Relaxed surfaces of Tm5Al2O2 (Imma)

Miller indices refer to the conventional cell with roughly a = 6.5 Å, b = 18.0 Å, c = 6.6 Å. A slab's termination, or an adsorbate's site, needn't be the most stable one. Unless it was free, the lattice is the bulk crystal's, which may come from another functional.

A (010) slab (8 Al, 8 O and 20 Tm atoms), relaxed in r2SCAN with the first 18 atoms held:
36
Lattice="6.5095 0 0 0 6.5367 0 0 0 31.2945" pbc="T T F"
Al 3.255 0.142 12.315
Al 0 3.127 12.315
Tm 3.255 3.669 12.55
Tm 0 6.136 12.55
O 0 0.16 14.615
Tm 1.627 1.634 14.615
Tm 4.882 1.634 14.615
O 3.255 3.108 14.615
Tm 3.255 3.669 16.68
Tm 0 6.136 16.68
Al 3.255 0.142 16.914
Al 0 3.127 16.914
Tm 1.627 1.634 18.957
Tm 4.882 1.634 18.957
O 0 0 19.13
O 3.255 3.268 19.13
Tm 1.627 4.903 19.303
Tm 4.882 4.903 19.303
Tm 0 0.071 7.704
Tm 3.255 3.197 7.704
Al 3.255 0.032 8.004
Al 0 3.236 8.004
Tm 1.627 4.903 9.976
Tm 4.882 4.903 9.976
O 3.255 3.294 10.094
O 0 6.512 10.094
Tm 1.627 1.634 10.177
Tm 4.882 1.634 10.177
Al 0 3.405 21.358
Al 3.255 6.4 21.358
Tm 0 0.352 21.585
Tm 3.255 2.916 21.585
O 3.255 3.559 23.55
O 0 6.247 23.55
Tm 1.627 4.903 23.682
Tm 4.882 4.903 23.682

A (011) slab (16 Al, 16 O and 40 Tm atoms), relaxed in r2SCAN:
72
Lattice="10.1395 0 0 -4.1791 12.3301 0 0 0 27.593" pbc="T T F"
O 7.82 2.652 7.921
Tm 5.866 1.994 8.069
Tm 3.774 8.152 8.259
Al 5.087 5.208 8.708
Al 3.027 11.287 8.7
Tm 9.015 1.34 9.072
Tm 7.969 4.417 9.076
Tm 6.99 7.471 9.093
Tm 5.916 10.653 9.091
O 4.12 1.401 9.28
O 2.032 7.56 9.316
Tm 2.098 0.717 9.689
Tm -0.007 6.864 9.681
Al 1.012 3.78 10.047
Al -1.105 9.937 10.022
Tm 5.128 0.016 10.684
Tm 4.08 3.106 10.698
O -2.06 6.193 10.763
Tm 2.978 6.161 10.78
Tm 1.928 9.249 10.771
O -4.146 12.324 10.762
Al 5.092 8.6 11.224
Al 7.184 2.434 11.332
Tm 6.044 5.489 11.861
Tm 3.955 11.648 11.863
O 4.012 4.784 12.143
O 1.914 10.973 12.131
Tm 0.156 1.799 12.173
Tm -0.873 4.827 12.18
Tm -1.921 7.963 12.195
Tm -2.953 11.014 12.193
Al 2.983 1.022 12.914
Al 0.886 7.165 12.941
Tm 2.394 4.215 13.4
Tm 0.261 10.438 13.357
O 0.014 3.434 13.796
O -2.086 9.61 13.796
Tm 7.807 2.607 14.236
Tm 5.674 8.829 14.193
Al 7.182 5.879 14.652
Al 5.084 12.023 14.679
Tm 0.881 2.031 15.4
Tm -0.151 5.082 15.398
Tm -1.199 8.217 15.413
O 4.055 8.26 15.45
Tm -2.229 11.245 15.42
O 6.154 2.071 15.462
Tm 4.113 1.396 15.73
Tm 2.023 7.555 15.732
Al 0.884 10.61 16.261
Al 2.976 4.444 16.369
O 2.074 0.72 16.831
Tm 6.14 3.795 16.822
O -0.012 6.852 16.83
Tm 5.089 6.883 16.813
Tm 7.119 0.698 16.909
Tm 3.987 9.938 16.895
Al -3.084 9.265 17.546
Al -0.967 3.107 17.571
Tm -2.065 6.18 17.912
Tm -4.17 12.327 17.904
O 6.035 5.485 18.277
O 3.947 11.644 18.313
Tm 2.152 2.391 18.502
Tm 1.078 5.574 18.5
Tm 0.098 8.627 18.517
Tm -0.948 11.704 18.521
Al 5.04 1.757 18.893
Al 2.98 7.836 18.885
Tm 4.293 4.892 19.334
Tm 2.201 11.05 19.524
O 0.247 10.392 19.672

A (121) slab (12 Al, 12 O and 30 Tm atoms), relaxed in r2SCAN with the first 18 atoms held:
54
Lattice="9.2251 0 0 -0.0193 10.1395 0 0 0 26.8389" pbc="T T F"
Tm 4.622 2.971 11.836
Tm 6.919 7.887 11.758
O 0 8.041 11.836
O 4.613 8.041 11.836
Tm 2.306 8.195 11.915
Tm 8.96 0.212 12.699
Al 6.828 5.065 12.793
Al 2.416 4.974 12.971
Tm 4.897 10.094 13.203
O 4.518 1.974 13.79
Tm 4.622 6.838 13.811
Tm 2.326 1.922 13.89
O 0.133 1.871 13.991
Tm 0.01 7.146 13.969
Tm 8.96 3.89 14.577
Al 2.216 9.01 14.809
Al 7.029 8.919 14.987
Tm 4.916 3.632 15.081
Tm 2.185 10.015 7.589
Tm 7.032 0.363 7.817
Tm 0.052 5.543 7.796
O 4.39 0.257 7.89
O 0.004 0.294 8.035
Tm 4.08 2.273 8.622
Al 6.877 7.07 8.823
Al 2.248 7.248 8.891
Tm 0.414 2.116 9.239
O 9.102 4.25 9.455
Tm 6.896 3.958 9.602
Tm 9.154 8.905 9.688
Tm 4.626 9.187 9.725
O 4.728 3.941 9.864
Tm 4.385 5.971 10.532
Al 6.833 0.954 10.709
Al 2.467 0.871 10.938
Tm 0.243 5.754 10.996
Tm 2.332 5.74 15.908
O 0.009 5.787 15.88
O 4.65 5.796 15.948
Tm 6.933 5.913 16.036
Tm 9.078 0.956 16.055
Tm 4.697 0.87 16.225
Al 2.379 2.831 16.88
Al 6.951 2.861 17.063
Tm 0.033 7.857 17.14
Tm 4.595 7.867 17.109
O 0.029 9.922 17.919
Tm 0.052 4.672 17.967
O 4.698 9.874 17.994
Tm 4.611 4.762 18.127
Tm 2.221 10.022 18.216
Tm 6.951 9.952 18.365
Al 2.315 6.815 18.696
Al 6.946 6.842 18.753

A (001) slab (16 Al, 16 O and 40 Tm atoms), relaxed in r2SCAN with the first 24 atoms held:
72
Lattice="6.5095 0 0 0 18.0592 0 0 0 29.1754" pbc="T T F"
Tm 1.627 9.202 12.954
Tm 4.882 9.202 12.954
Tm 1.627 13.544 12.954
Tm 4.882 13.544 12.954
Tm 1.627 17.886 12.954
Tm 4.882 17.886 12.954
Tm 0 2.45 14.187
Tm 0 6.579 14.187
Al 3.255 11.245 14.446
O 0 13.544 14.428
Al 3.255 15.844 14.446
O 0 0 14.588
O 0 9.03 14.588
Al 3.255 2.215 14.729
O 0 4.515 14.748
Al 3.255 6.814 14.729
Tm 0 11.48 14.989
Tm 0 15.609 14.989
Tm 1.627 0.173 16.222
Tm 4.882 0.173 16.222
Tm 1.627 4.515 16.222
Tm 4.882 4.515 16.222
Tm 1.627 8.857 16.222
Tm 4.882 8.857 16.222
Tm 0 2.406 7.888
Tm 0 6.624 7.888
O 0 4.515 8.281
Al 3.255 2.279 8.414
Al 3.255 6.751 8.414
Tm 1.668 0.022 9.583
Tm 4.842 0.022 9.583
Tm 1.668 9.008 9.583
Tm 4.842 9.008 9.583
Tm 1.622 4.515 9.828
Tm 4.887 4.515 9.828
Tm 3.255 11.42 11.091
Tm 3.255 15.669 11.091
Al 0 2.08 11.157
Al 0 6.949 11.157
O 3.255 4.515 11.289
O 3.255 0.022 11.375
O 3.255 9.007 11.375
Al 0 11.255 11.397
O 3.255 13.544 11.439
Al 0 15.834 11.397
Tm 3.255 2.388 11.697
Tm 3.255 6.641 11.697
Tm 3.255 11.455 17.466
Tm 3.255 15.634 17.466
Al 0 2.233 17.745
O 3.255 4.515 17.74
Al 0 6.796 17.745
O 3.255 9.036 17.808
O 3.255 18.053 17.808
Al 0 11.174 17.932
O 3.255 13.544 17.923
Al 0 15.914 17.932
Tm 3.255 2.384 18.12
Tm 3.255 6.645 18.12
Tm 1.615 13.544 19.424
Tm 4.894 13.544 19.424
Tm 1.619 9.129 19.614
Tm 4.891 9.129 19.614
Tm 1.619 17.959 19.614
Tm 4.891 17.959 19.614
Al 3.255 11.342 20.816
Al 3.255 15.747 20.816
O 0 9.401 20.939
O 0 13.544 20.937
O 0 17.688 20.939
Tm 0 11.403 21.463
Tm 0 15.685 21.463
